Relaxed point defects in Li8Cd4PbSn3Te16 (Pm)

Each is one defect in a periodic cell, named by the atoms that it adds and removes. Nearby atoms may have rearranged, and its site needn't be the most stable one. Unless it was free, the lattice is the bulk crystal's, which may come from another functional.

One interstitial Ag atom (AgCd8Li16Pb2Sn6Te32), relaxed in r2SCAN+rVV10 with the lattice free:
65
Lattice="7.8612 9.0016 -0.0052 7.8618 -9.0019 -0.0321 -23.5492 -0.0213 -14.8223" pbc="T T T"
Li -13.086 -2.299 -14.835
Li -20.937 2.303 -14.782
Te -12.907 2.34 -12.154
Te -12.913 6.687 -12.156
Te -12.867 -6.526 -12.073
Te -9.148 -4.584 -12.088
Te -12.898 -2.433 -12.09
Te -17.013 -0.124 -12.092
Te -9.17 0.108 -12.096
Te -9.355 4.481 -12.141
Li -10.255 -6.916 -11.21
Cd -6.487 -4.481 -11.154
Pb -14.276 -0.014 -11.164
Pb -6.413 0.045 -11.175
Cd -6.78 4.511 -11.18
Ag -10.22 -2.204 -11.143
Li -10.427 2.245 -11.076
Li -10.413 6.736 -11.098
Li -11.631 -4.472 -10.299
Te -10.497 -2.258 -8.352
Te -2.663 -2.246 -8.384
Te -2.632 2.372 -8.423
Te -6.487 -4.462 -8.314
Te -6.332 0.018 -8.265
Te 1.514 0.041 -8.295
Te -10.521 2.312 -8.34
Te -6.565 4.526 -8.322
Cd -1.142 0 -7.478
Li -5.253 -6.692 -7.367
Sn -1.307 -4.465 -7.436
Cd -8.977 0.085 -7.433
Li -5.256 2.311 -7.376
Sn -1.214 4.543 -7.417
Li -5.289 6.748 -7.366
Li -5.242 -2.248 -7.344
Te -1.447 -4.471 -4.679
Te 2.667 -2.19 -4.658
Te -1.418 4.521 -4.669
Te -5.162 -2.199 -4.609
Te -1.291 0.035 -4.634
Te 6.577 0.019 -4.633
Te -5.191 2.249 -4.634
Te 2.693 2.255 -4.636
Li 5.293 -2.209 -3.769
Cd 1.206 -4.474 -3.747
Li -2.544 -2.19 -3.69
Sn 1.31 0.041 -3.718
Sn 9.18 0.018 -3.73
Li 5.311 2.245 -3.719
Li -2.571 2.252 -3.739
Cd 1.229 4.526 -3.708
Te 5.19 -6.695 -1.04
Te 5.187 -2.273 -1.037
Te 1.444 0.037 -0.952
Te 9.311 0.017 -0.966
Te 5.193 2.306 -0.977
Te 9.153 -4.483 -0.913
Te 9.156 4.523 -0.926
Te 5.195 6.728 -0.948
Sn 6.537 -4.484 -0.078
Cd 6.635 0.001 -0.075
Cd 14.496 0.028 -0.083
Li 2.594 -2.26 -0.044
Li 10.462 2.31 -0.048
Sn 6.562 4.512 -0.027
